Relaxed structures from a DFT study of an adlayer of NH on Si-terminated Mo3Si(110)

They can include metastable forms and reference structures, such as a clean host or a free molecule. Learned potentials proposed many of the starting structures, and made any amorphous part.

A slab (H12Mo48N12Si24), relaxed in rev-vdW-DF2 with the first 32 atoms held:
96
Lattice="11.9807 0 0 -3.9936 11.2955 0 0 0 22.5" pbc="T T F"
Si 5.99 0 6
Si 9.984 1.412 6
Si 1.997 2.824 6
Si 5.99 4.236 6
Si -1.997 5.648 6
Si 1.997 7.06 6
Si 5.99 8.472 6
Si -1.997 9.884 6
Mo 0.499 0.706 6.865
Mo 3.494 0.706 6.865
Mo -0.499 3.53 6.865
Mo 8.486 3.53 6.865
Mo 4.493 6.354 6.865
Mo 7.488 6.354 6.865
Mo 0.499 9.178 6.865
Mo 3.494 9.178 6.865
Mo 7.987 0.706 7.729
Mo 5.99 2.118 7.729
Mo 3.994 3.53 7.729
Mo 1.997 4.942 7.729
Mo 0 6.354 7.729
Mo -1.997 7.766 7.729
Mo 7.987 9.178 7.729
Mo 5.99 10.589 7.729
Mo 1.498 2.118 8.594
Mo 10.483 2.118 8.594
Mo 6.489 4.942 8.594
Mo 9.485 4.942 8.594
Mo 2.496 7.766 8.594
Mo 5.491 7.766 8.594
Mo -1.498 10.589 8.594
Mo 1.498 10.589 8.594
Si 7.993 2.805 9.426
Si 4 5.632 9.441
Si 8.001 7.058 9.438
Si 0.001 0.016 9.472
Si 3.984 1.406 9.474
Si 0.016 4.227 9.456
Si 0.005 8.483 9.485
Si 3.984 9.884 9.459
Mo 9.472 0.631 10.333
Mo 5.498 3.46 10.304
Mo 1.508 6.292 10.34
Mo -1.432 6.364 10.312
Mo 6.555 9.192 10.298
Mo 6.556 0.749 10.352
Mo 2.559 3.574 10.37
Mo -2.511 9.098 10.361
Mo 9.854 3.6 11.122
Mo 7.897 4.994 11.126
Mo 5.931 6.398 11.144
Mo 3.949 7.792 11.137
Mo 1.855 0.758 11.186
Mo -0.122 2.248 11.207
Mo 1.923 9.201 11.227
Mo -0.068 10.699 11.199
Mo 4.486 2.123 12.203
Mo 7.503 2.173 12.19
Mo 3.546 4.909 12.235
Mo 0.408 4.964 12.191
Mo -0.519 7.735 12.227
Mo 8.482 7.744 12.218
Mo 4.556 10.577 12.229
Mo 7.454 10.67 12.166
Si 9.9 1.583 12.695
Si 2.013 2.742 12.705
Si 5.959 4.402 12.704
Si 9.777 5.614 12.714
Si 2.171 7.098 12.739
Si 5.824 8.468 12.702
Si -1.915 9.899 12.694
Si 2.057 11.208 12.696
N 4.456 0.237 13.237
N 0.426 3.083 13.238
N -2.765 11.293 13.225
N 1.218 8.43 13.258
N 10.069 0.084 13.594
N 7.389 0.458 13.619
N 6.088 2.889 13.572
N 3.364 3.236 13.65
N 2.026 5.619 13.596
N -0.743 6.025 13.597
N -1.974 8.464 13.64
N 7.295 8.87 13.55
H 3.971 0.068 14.119
H 1.214 0.518 14.102
H -0.093 2.913 14.1
H 1.246 8.97 14.123
H 7.5 8.993 14.543
H 7.606 0.522 14.613
H 6.057 2.657 14.566
H 3.574 3.267 14.647
H 2.018 5.367 14.585
H -0.546 6.088 14.598
H -1.933 8.26 14.638
H 6.095 11.186 14.597

A slab (H12Mo48N12Si24), relaxed in rev-vdW-DF2 with the first 32 atoms held:
96
Lattice="11.9807 0 0 -3.9936 11.2955 0 0 0 22.5" pbc="T T F"
Si 5.99 0 6
Si 9.984 1.412 6
Si 1.997 2.824 6
Si 5.99 4.236 6
Si -1.997 5.648 6
Si 1.997 7.06 6
Si 5.99 8.472 6
Si -1.997 9.884 6
Mo 0.499 0.706 6.865
Mo 3.494 0.706 6.865
Mo -0.499 3.53 6.865
Mo 8.486 3.53 6.865
Mo 4.493 6.354 6.865
Mo 7.488 6.354 6.865
Mo 0.499 9.178 6.865
Mo 3.494 9.178 6.865
Mo 7.987 0.706 7.729
Mo 5.99 2.118 7.729
Mo 3.994 3.53 7.729
Mo 1.997 4.942 7.729
Mo 0 6.354 7.729
Mo -1.997 7.766 7.729
Mo 7.987 9.178 7.729
Mo 5.99 10.589 7.729
Mo 1.498 2.118 8.594
Mo 10.483 2.118 8.594
Mo 6.489 4.942 8.594
Mo 9.485 4.942 8.594
Mo 2.496 7.766 8.594
Mo 5.491 7.766 8.594
Mo -1.498 10.589 8.594
Mo 1.498 10.589 8.594
Si 8.004 2.819 9.441
Si 4.014 5.634 9.437
Si 7.959 7.057 9.444
Si 3.984 9.903 9.435
Si 0.005 0.001 9.456
Si 3.97 1.406 9.472
Si -0.014 4.237 9.462
Si 0.033 8.492 9.464
Mo 6.549 0.734 10.338
Mo 5.497 3.453 10.321
Mo 2.531 3.562 10.326
Mo 1.507 6.286 10.334
Mo -1.455 6.411 10.306
Mo -2.49 9.1 10.316
Mo 6.544 9.199 10.307
Mo 9.488 0.619 10.389
Mo 7.935 5.012 11.13
Mo 3.991 7.834 11.06
Mo 1.866 0.652 11.242
Mo -0.042 2.169 11.186
Mo 9.882 3.579 11.166
Mo 5.873 6.343 11.236
Mo -0.023 10.655 11.154
Mo 1.976 9.175 11.265
Mo 4.389 2.063 12.098
Mo 0.401 4.896 12.084
Mo 8.333 7.717 12.071
Mo 7.571 2.174 12.169
Mo 3.574 4.971 12.177
Mo -0.41 7.797 12.166
Mo 7.527 10.515 12.238
Mo 4.567 10.566 12.284
Si 10.144 1.407 12.72
Si 2.05 2.829 12.706
Si -1.95 5.703 12.68
Si 5.845 8.452 12.744
Si 2.063 11.282 12.701
Si 6.122 3.96 12.766
Si 2.235 6.88 12.752
Si -1.844 9.624 12.753
N 4.431 0.235 13.192
N 9.338 2.83 13.216
N 0.429 3.069 13.215
N 5.383 5.457 13.216
N 8.398 5.872 13.164
N 1.372 8.314 13.222
N -2.641 11.097 13.236
N 7.388 0.51 13.648
N 3.411 3.308 13.647
N -0.571 6.122 13.627
N 7.363 8.799 13.599
N 6.116 11.275 13.678
H 3.92 -0.001 14.045
H 7.887 5.663 14.023
H 1.371 0.286 14.134
H -0.044 2.91 14.105
H 9.304 3.361 14.085
H 5.363 5.958 14.105
H 1.403 8.804 14.115
H 7.561 0.584 14.65
H 3.6 3.35 14.649
H -0.39 6.174 14.63
H 7.557 8.854 14.602
H 6.142 11.085 14.68

A slab (H16Mo48N16Si24), relaxed in rev-vdW-DF2 with the first 32 atoms held:
104
Lattice="11.9807 0 0 -3.9936 11.2955 0 0 0 22.5" pbc="T T F"
Si 5.99 0 6
Si 9.984 1.412 6
Si 1.997 2.824 6
Si 5.99 4.236 6
Si -1.997 5.648 6
Si 1.997 7.06 6
Si 5.99 8.472 6
Si -1.997 9.884 6
Mo 0.499 0.706 6.865
Mo 3.494 0.706 6.865
Mo -0.499 3.53 6.865
Mo 8.486 3.53 6.865
Mo 4.493 6.354 6.865
Mo 7.488 6.354 6.865
Mo 0.499 9.178 6.865
Mo 3.494 9.178 6.865
Mo 7.987 0.706 7.729
Mo 5.99 2.118 7.729
Mo 3.994 3.53 7.729
Mo 1.997 4.942 7.729
Mo 0 6.354 7.729
Mo -1.997 7.766 7.729
Mo 7.987 9.178 7.729
Mo 5.99 10.589 7.729
Mo 1.498 2.118 8.594
Mo 10.483 2.118 8.594
Mo 6.489 4.942 8.594
Mo 9.485 4.942 8.594
Mo 2.496 7.766 8.594
Mo 5.491 7.766 8.594
Mo -1.498 10.589 8.594
Mo 1.498 10.589 8.594
Si 0.003 0.012 9.451
Si 3.983 1.405 9.452
Si 7.99 2.836 9.451
Si -0.01 4.229 9.452
Si 3.997 5.66 9.451
Si 7.977 7.052 9.452
Si 0.003 8.484 9.451
Si 3.983 9.876 9.452
Mo 9.405 0.698 10.323
Mo 6.47 0.783 10.323
Mo 5.411 3.521 10.323
Mo 2.477 3.607 10.323
Mo 1.418 6.345 10.323
Mo -1.517 6.431 10.323
Mo -2.576 9.169 10.323
Mo 6.471 9.255 10.323
Mo 2.125 0.671 11.189
Mo 0.075 2.007 11.19
Mo 10.113 3.495 11.189
Mo 8.063 4.831 11.189
Mo 6.119 6.319 11.189
Mo 4.069 7.654 11.189
Mo 2.126 9.143 11.189
Mo 0.076 10.478 11.189
Mo 4.475 2.141 12.235
Mo 7.459 2.125 12.235
Mo 3.466 4.949 12.235
Mo 0.482 4.964 12.235
Mo -0.528 7.773 12.235
Mo 8.469 7.788 12.235
Mo 4.475 10.612 12.235
Mo 7.459 10.596 12.236
Si 5.878 -0.001 12.681
Si 9.945 1.516 12.68
Si 1.885 2.823 12.681
Si 5.952 4.341 12.681
Si 9.872 5.647 12.681
Si 1.958 7.165 12.68
Si 5.878 8.471 12.68
Si -2.035 9.988 12.68
N 11.536 1.203 13.235
N 2.71 1.428 13.235
N 7.542 4.026 13.235
N -1.283 4.252 13.235
N 3.549 6.85 13.235
N 6.704 7.076 13.235
N -0.445 9.674 13.235
N 2.711 9.9 13.235
N 8.619 1.005 13.644
N 5.917 1.42 13.644
N 4.625 3.829 13.643
N 1.924 4.244 13.644
N 0.632 6.653 13.644
N -2.07 7.068 13.644
N 8.619 9.477 13.644
N 5.917 9.892 13.644
H 2.718 0.906 14.112
H 0.048 1.373 14.112
H -1.276 3.73 14.112
H 8.036 4.196 14.112
H 6.712 6.554 14.112
H 4.042 7.02 14.112
H 2.718 9.378 14.112
H 0.049 9.844 14.112
H 8.415 0.947 14.641
H 5.902 1.629 14.642
H 4.421 3.771 14.641
H 1.908 4.454 14.642
H 0.428 6.595 14.642
H -2.086 7.277 14.643
H 8.415 9.418 14.641
H 5.9 10.1 14.642

A slab (H16Mo48N16Si24), relaxed in rev-vdW-DF2 with the first 32 atoms held:
104
Lattice="11.9807 0 0 -3.9936 11.2955 0 0 0 22.5" pbc="T T F"
Si 5.99 0 6
Si 9.984 1.412 6
Si 1.997 2.824 6
Si 5.99 4.236 6
Si -1.997 5.648 6
Si 1.997 7.06 6
Si 5.99 8.472 6
Si -1.997 9.884 6
Mo 0.499 0.706 6.865
Mo 3.494 0.706 6.865
Mo -0.499 3.53 6.865
Mo 8.486 3.53 6.865
Mo 4.493 6.354 6.865
Mo 7.488 6.354 6.865
Mo 0.499 9.178 6.865
Mo 3.494 9.178 6.865
Mo 7.987 0.706 7.729
Mo 5.99 2.118 7.729
Mo 3.994 3.53 7.729
Mo 1.997 4.942 7.729
Mo 0 6.354 7.729
Mo -1.997 7.766 7.729
Mo 7.987 9.178 7.729
Mo 5.99 10.589 7.729
Mo 1.498 2.118 8.594
Mo 10.483 2.118 8.594
Mo 6.489 4.942 8.594
Mo 9.485 4.942 8.594
Mo 2.496 7.766 8.594
Mo 5.491 7.766 8.594
Mo -1.498 10.589 8.594
Mo 1.498 10.589 8.594
Si 0.021 0.011 9.435
Si 7.971 7.091 9.429
Si 4.013 9.861 9.426
Si 4.019 1.43 9.458
Si 8.015 2.776 9.451
Si -0.013 4.249 9.469
Si 4.017 5.658 9.454
Si -0.039 8.465 9.487
Mo 9.473 0.596 10.327
Mo 6.561 0.728 10.34
Mo 2.559 3.611 10.323
Mo 6.543 9.253 10.311
Mo 5.519 3.476 10.36
Mo 1.436 6.317 10.373
Mo -1.505 6.4 10.377
Mo -2.534 9.135 10.378
Mo 2.011 0.732 11.11
Mo 0.004 2.161 11.12
Mo 7.974 4.926 11.058
Mo 3.93 7.729 11.145
Mo 1.976 9.184 11.064
Mo 9.943 3.542 11.211
Mo 5.995 6.335 11.19
Mo 0.063 10.67 11.162
Mo 0.351 4.904 12.144
Mo 3.628 5.03 12.144
Mo 8.36 7.722 12.108
Mo 4.382 10.405 12.097
Mo 7.549 1.917 12.183
Mo 4.559 2.11 12.164
Mo -0.61 7.742 12.197
Mo 7.67 10.767 12.165
Si 2.178 2.867 12.642
Si 5.99 8.484 12.638
Si 10.001 1.387 12.678
Si -1.999 9.726 13.02
N 1.565 0.142 13.06
N 0.566 2.948 13.119
N -1.473 4.414 13.144
N 5.452 5.446 13.119
N 3.339 6.898 13.135
N 4.54 0.196 13.174
Si 6.771 4.323 13.235
Si 9.135 5.45 13.283
Si 1.823 7.752 13.251
Si 1.96 10.47 13.299
N 7.325 0.253 13.578
N 6.142 2.727 13.552
N 3.469 3.401 13.618
N 0.598 6.541 13.591
N -2.179 7.032 13.582
N 8.319 9.256 13.582
N 5.224 9.443 13.848
H 3.786 0.062 13.859
H 1.247 0.641 13.899
N 10.896 0.588 13.914
H 0.103 2.541 13.941
H 10.613 3.752 13.916
H 5.413 6.096 13.911
H 3.985 7.137 13.898
N 7.936 4.894 14.42
N 1.902 9.1 14.398
H 7.833 0.236 14.468
H 6.149 2.258 14.462
H 0.106 6.475 14.488
H -2.314 7.512 14.477
H 4.498 9.082 14.479
H 7.92 9.213 14.524
H 6.354 11.242 14.507
H 3.677 3.415 14.616
H 8 4.718 15.422
H 1.676 9.086 15.395

A slab (H16Mo48N16Si24), relaxed in rev-vdW-DF2 with the first 32 atoms held:
104
Lattice="11.9807 0 0 -3.9936 11.2955 0 0 0 22.5" pbc="T T F"
Si 5.99 0 6
Si 9.984 1.412 6
Si 1.997 2.824 6
Si 5.99 4.236 6
Si -1.997 5.648 6
Si 1.997 7.06 6
Si 5.99 8.472 6
Si -1.997 9.884 6
Mo 0.499 0.706 6.865
Mo 3.494 0.706 6.865
Mo -0.499 3.53 6.865
Mo 8.486 3.53 6.865
Mo 4.493 6.354 6.865
Mo 7.488 6.354 6.865
Mo 0.499 9.178 6.865
Mo 3.494 9.178 6.865
Mo 7.987 0.706 7.729
Mo 5.99 2.118 7.729
Mo 3.994 3.53 7.729
Mo 1.997 4.942 7.729
Mo 0 6.354 7.729
Mo -1.997 7.766 7.729
Mo 7.987 9.178 7.729
Mo 5.99 10.589 7.729
Mo 1.498 2.118 8.594
Mo 10.483 2.118 8.594
Mo 6.489 4.942 8.594
Mo 9.485 4.942 8.594
Mo 2.496 7.766 8.594
Mo 5.491 7.766 8.594
Mo -1.498 10.589 8.594
Mo 1.498 10.589 8.594
Si 0.021 0.019 9.445
Si 8.018 2.775 9.45
Si 7.973 7.09 9.426
Si 4.013 9.866 9.417
Si 4.015 1.431 9.46
Si -0.014 4.244 9.469
Si 4.017 5.659 9.452
Si -0.041 8.467 9.486
Mo 9.473 0.592 10.347
Mo 6.553 0.736 10.337
Mo 2.564 3.618 10.323
Mo 6.557 9.261 10.297
Mo 5.522 3.478 10.363
Mo 1.438 6.318 10.364
Mo -1.499 6.4 10.374
Mo -2.535 9.141 10.378
Mo 2.011 0.735 11.121
Mo 0.002 2.16 11.134
Mo 7.977 4.926 11.058
Mo 3.926 7.732 11.134
Mo 1.969 9.186 11.053
Mo 9.945 3.539 11.214
Mo 5.997 6.332 11.185
Mo 0.066 10.679 11.171
Mo 0.358 4.91 12.136
Mo 3.633 5.047 12.149
Mo 8.373 7.721 12.103
Mo 4.356 10.357 12.073
Mo 7.548 1.922 12.176
Mo 4.566 2.122 12.174
Mo -0.587 7.745 12.189
Mo 7.665 10.768 12.206
Si 2.189 2.889 12.638
Si 6.005 8.475 12.606
Si 9.993 1.377 12.694
Si -1.977 9.735 12.997
N 1.554 0.148 13.076
N 0.579 2.967 13.129
N -1.467 4.425 13.138
N 5.455 5.462 13.125
N 3.349 6.939 13.131
N 4.561 0.214 13.179
Si 6.772 4.335 13.239
Si 9.142 5.461 13.278
Si 1.821 7.76 13.268
Si 1.973 10.476 13.3
N 7.363 0.24 13.568
N 6.151 2.734 13.557
N 3.474 3.416 13.626
N 0.609 6.529 13.585
N -2.159 7.038 13.573
N 8.356 9.24 13.584
H 4.014 7.301 13.834
N 5.113 9.296 13.819
H 3.832 0.065 13.887
N 10.716 0.416 13.936
H 1.439 0.693 13.936
H 10.596 3.759 13.909
H 5.396 6.114 13.914
H 0.146 2.714 14.02
H 7.889 0.219 14.449
N 7.947 4.901 14.416
N 1.82 9.116 14.4
H 5.626 9.955 14.428
H 6.164 2.264 14.468
H 0.107 6.474 14.477
H -2.287 7.521 14.466
H 7.991 9.173 14.539
H 3.685 3.433 14.623
H 11.328 0.818 14.656
H 2.221 9.087 15.341
H 7.978 4.794 15.43

A slab (H18Mo48N18Si24), relaxed in rev-vdW-DF2 with the first 32 atoms held:
108
Lattice="11.9807 0 0 -3.9936 11.2955 0 0 0 22.5" pbc="T T F"
Si 5.99 0 6
Si 9.984 1.412 6
Si 1.997 2.824 6
Si 5.99 4.236 6
Si -1.997 5.648 6
Si 1.997 7.06 6
Si 5.99 8.472 6
Si -1.997 9.884 6
Mo 0.499 0.706 6.865
Mo 3.494 0.706 6.865
Mo -0.499 3.53 6.865
Mo 8.486 3.53 6.865
Mo 4.493 6.354 6.865
Mo 7.488 6.354 6.865
Mo 0.499 9.178 6.865
Mo 3.494 9.178 6.865
Mo 7.987 0.706 7.729
Mo 5.99 2.118 7.729
Mo 3.994 3.53 7.729
Mo 1.997 4.942 7.729
Mo 0 6.354 7.729
Mo -1.997 7.766 7.729
Mo 7.987 9.178 7.729
Mo 5.99 10.589 7.729
Mo 1.498 2.118 8.594
Mo 10.483 2.118 8.594
Mo 6.489 4.942 8.594
Mo 9.485 4.942 8.594
Mo 2.496 7.766 8.594
Mo 5.491 7.766 8.594
Mo -1.498 10.589 8.594
Mo 1.498 10.589 8.594
Si 0.019 0.004 9.428
Si 0.042 4.244 9.447
Si 4.005 5.649 9.447
Si 7.968 7.073 9.404
Si 4.016 9.889 9.402
Si 4.007 1.397 9.523
Si 7.999 2.796 9.459
Si -0.044 8.473 9.477
Mo 9.459 0.644 10.32
Mo 6.514 0.745 10.335
Mo -1.465 6.345 10.312
Mo 6.545 9.258 10.309
Mo 5.482 3.495 10.386
Mo 2.582 3.586 10.422
Mo 1.447 6.305 10.398
Mo -2.559 9.112 10.379
Mo 1.99 9.214 11.037
Mo 1.985 0.687 11.108
Mo 0.032 2.16 11.065
Mo 7.992 4.911 11.066
Mo 3.978 7.767 11.069
Mo 10.018 3.58 11.218
Mo 6.032 6.38 11.241
Mo -0.021 10.51 11.426
Mo 8.444 7.516 12.029
Mo 4.412 10.407 12.024
Mo 7.506 2.006 12.142
Mo 3.608 5.207 12.114
Mo -0.505 7.647 12.112
Mo 7.52 10.984 12.133
Mo 4.541 2.025 12.208
Mo 0.591 4.945 12.357
Si 9.903 1.519 12.676
Si 6.289 8.638 12.68
Si -2.371 9.777 12.828
N 0.699 2.831 12.925
N 1.376 0.168 13.071
Si 2.406 3.045 13.129
N 3.442 7.117 13.051
N 4.773 0.188 13.152
N -1.3 4.396 13.228
N 5.416 5.495 13.193
Si 1.911 7.892 13.241
N -0.772 9.399 13.244
Si 6.739 4.365 13.25
Si 9.237 5.357 13.279
Si 2.195 10.52 13.324
N -2.107 6.975 13.501
N 8.036 9.131 13.52
N 7.518 0.336 13.588
N 6.099 2.768 13.566
N 0.662 6.709 13.609
N 2.318 4.691 13.67
H 4.136 7.487 13.725
H 0.149 2.61 13.766
N 5.136 9.274 13.777
H 4.098 0.291 13.928
N 10.623 0.567 13.919
H 1.62 0.728 13.898
H -1.273 3.68 13.961
H 5.395 6.17 13.964
N 3.313 2.045 14.144
H -0.238 9.555 14.105
H 8.117 0.336 14.421
N 7.994 4.856 14.394
H -2.185 7.481 14.39
N 1.933 9.191 14.441
H 6.182 2.289 14.468
H 0.174 6.657 14.509
H 7.91 9.096 14.542
H 5.532 9.937 14.462
H 11.313 0.966 14.566
H 2.348 5.137 14.586
H 3.827 2.577 14.857
H 8.018 4.751 15.41
H 2.378 9.114 15.357

A slab (H18Mo48N18Si24), relaxed in rev-vdW-DF2 with the first 32 atoms held:
108
Lattice="11.9807 0 0 -3.9936 11.2955 0 0 0 22.5" pbc="T T F"
Si 5.99 0 6
Si 9.984 1.412 6
Si 1.997 2.824 6
Si 5.99 4.236 6
Si -1.997 5.648 6
Si 1.997 7.06 6
Si 5.99 8.472 6
Si -1.997 9.884 6
Mo 0.499 0.706 6.865
Mo 3.494 0.706 6.865
Mo -0.499 3.53 6.865
Mo 8.486 3.53 6.865
Mo 4.493 6.354 6.865
Mo 7.488 6.354 6.865
Mo 0.499 9.178 6.865
Mo 3.494 9.178 6.865
Mo 7.987 0.706 7.729
Mo 5.99 2.118 7.729
Mo 3.994 3.53 7.729
Mo 1.997 4.942 7.729
Mo 0 6.354 7.729
Mo -1.997 7.766 7.729
Mo 7.987 9.178 7.729
Mo 5.99 10.589 7.729
Mo 1.498 2.118 8.594
Mo 10.483 2.118 8.594
Mo 6.489 4.942 8.594
Mo 9.485 4.942 8.594
Mo 2.496 7.766 8.594
Mo 5.491 7.766 8.594
Mo -1.498 10.589 8.594
Mo 1.498 10.589 8.594
Si 0.025 0.023 9.447
Si 4.024 5.662 9.446
Si 7.978 7.098 9.418
Si 4.017 9.874 9.423
Si 4.022 1.399 9.494
Si 8.021 2.79 9.462
Si -0.019 4.243 9.472
Si -0.03 8.477 9.484
Mo 6.513 0.707 10.3
Mo 2.572 3.613 10.32
Mo -1.486 6.361 10.333
Mo 6.54 9.262 10.289
Mo 9.466 0.65 10.378
Mo 5.515 3.491 10.351
Mo 1.466 6.32 10.354
Mo -2.512 9.137 10.412
Mo 2.014 0.755 11.133
Mo -0.026 2.185 11.13
Mo 7.993 4.971 11.066
Mo 3.942 7.74 11.125
Mo 1.995 9.215 11.077
Mo 6.009 6.354 11.176
Mo 9.912 3.549 11.418
Mo 0.036 10.586 11.442
Mo 7.419 2.037 12.107
Mo 0.417 4.954 12.14
Mo 3.642 5.048 12.135
Mo -0.472 7.657 12.122
Mo 8.387 7.713 12.112
Mo 4.389 10.424 12.088
Mo 7.64 10.743 12.118
Mo 4.607 2.19 12.213
Si 2.179 2.878 12.642
Si 5.993 8.499 12.606
Si 10.105 1.215 12.777
Si -2.198 9.87 12.939
N 1.481 0.253 13.097
N 0.565 2.979 13.123
N 5.462 5.507 13.121
N 3.392 6.924 13.126
N 9.128 2.537 13.195
Si 6.797 4.422 13.245
N -1.357 4.582 13.176
Si 1.903 7.794 13.248
N 4.672 0.354 13.267
Si 9.195 5.553 13.279
N -0.615 9.424 13.255
Si 2.072 10.568 13.31
N 7.411 0.361 13.543
N -2.087 7.109 13.542
N 6.141 2.845 13.596
N 3.455 3.426 13.632
N 0.7 6.568 13.616
N 8.301 9.234 13.597
H 1.011 0.719 13.884
H 5.41 6.165 13.905
H 4.048 7.159 13.88
N 5.245 9.412 13.858
H 3.922 0.256 13.959
N 10.941 0.406 14.008
H 0.141 2.646 13.995
H -1.207 3.938 13.954
H 9.048 3.035 14.086
H -0.054 9.522 14.106
H 7.922 0.45 14.429
N 8 4.969 14.419
H -2.159 7.645 14.412
H 4.487 9.037 14.439
N 1.99 9.168 14.392
H 6.205 2.355 14.492
H 0.167 6.525 14.491
H 7.847 9.285 14.511
H 6.387 10.984 14.501
H 3.637 3.455 14.635
H 7.94 5.071 15.433
H 1.988 9.141 15.415

A slab (H18Mo48N18Si24), relaxed in rev-vdW-DF2 with the first 32 atoms held:
108
Lattice="11.9807 0 0 -3.9936 11.2955 0 0 0 22.5" pbc="T T F"
Si 5.99 0 6
Si 9.984 1.412 6
Si 1.997 2.824 6
Si 5.99 4.236 6
Si -1.997 5.648 6
Si 1.997 7.06 6
Si 5.99 8.472 6
Si -1.997 9.884 6
Mo 0.499 0.706 6.865
Mo 3.494 0.706 6.865
Mo -0.499 3.53 6.865
Mo 8.486 3.53 6.865
Mo 4.493 6.354 6.865
Mo 7.488 6.354 6.865
Mo 0.499 9.178 6.865
Mo 3.494 9.178 6.865
Mo 7.987 0.706 7.729
Mo 5.99 2.118 7.729
Mo 3.994 3.53 7.729
Mo 1.997 4.942 7.729
Mo 0 6.354 7.729
Mo -1.997 7.766 7.729
Mo 7.987 9.178 7.729
Mo 5.99 10.589 7.729
Mo 1.498 2.118 8.594
Mo 10.483 2.118 8.594
Mo 6.489 4.942 8.594
Mo 9.485 4.942 8.594
Mo 2.496 7.766 8.594
Mo 5.491 7.766 8.594
Mo -1.498 10.589 8.594
Mo 1.498 10.589 8.594
Si 4.025 5.662 9.444
Si 7.98 7.096 9.417
Si 4.017 9.878 9.416
Si 0.026 0.028 9.457
Si 4.017 1.4 9.498
Si 8.023 2.789 9.463
Si -0.019 4.236 9.474
Si -0.035 8.478 9.481
Mo 6.507 0.717 10.3
Mo 2.575 3.62 10.32
Mo 1.466 6.321 10.347
Mo -1.482 6.362 10.332
Mo 6.552 9.27 10.276
Mo 9.465 0.648 10.384
Mo 5.516 3.492 10.356
Mo -2.516 9.144 10.417
Mo 2.012 0.753 11.141
Mo -0.032 2.179 11.143
Mo 7.997 4.965 11.065
Mo 3.938 7.74 11.112
Mo 1.988 9.216 11.058
Mo 6.011 6.351 11.173
Mo 9.917 3.541 11.424
Mo 0.042 10.592 11.447
Mo 7.423 2.041 12.108
Mo 0.424 4.956 12.135
Mo 3.649 5.068 12.141
Mo -0.459 7.664 12.122
Mo 8.396 7.706 12.109
Mo 4.37 10.386 12.066
Mo 4.61 2.197 12.221
Mo 7.632 10.749 12.16
Si 2.19 2.906 12.634
Si 6.012 8.496 12.578
Si 10.049 1.168 12.801
Si -2.183 9.862 12.93
N 1.46 0.241 13.1
N 0.578 2.979 13.128
N 5.466 5.527 13.13
N 3.409 6.968 13.122
N 9.141 2.538 13.206
Si 6.795 4.435 13.247
N -1.348 4.582 13.173
N 4.69 0.36 13.266
Si 9.202 5.552 13.275
Si 1.905 7.804 13.255
N -0.603 9.428 13.267
Si 2.081 10.564 13.306
N 7.434 0.342 13.541
N -2.073 7.105 13.535
N 6.148 2.852 13.598
N 3.462 3.44 13.639
N 0.713 6.561 13.606
N 8.327 9.217 13.604
H 4.079 7.342 13.813
N 5.116 9.278 13.812
H 1.278 0.804 13.932
H 5.387 6.185 13.909
H 3.96 0.249 13.977
H 0.166 2.75 14.037
H -1.21 3.942 13.957
N 10.751 0.245 14.05
H 9.037 3.042 14.092
H -0.034 9.502 14.12
H 7.95 0.42 14.426
N 8.009 4.969 14.419
H -2.146 7.644 14.403
N 1.918 9.178 14.403
H 5.643 9.936 14.417
H 6.215 2.367 14.497
H 0.186 6.523 14.484
H 7.889 9.283 14.526
H 3.643 3.475 14.642
H 11.422 0.707 14.678
H 2.433 9.133 15.285
H 7.931 5.117 15.426
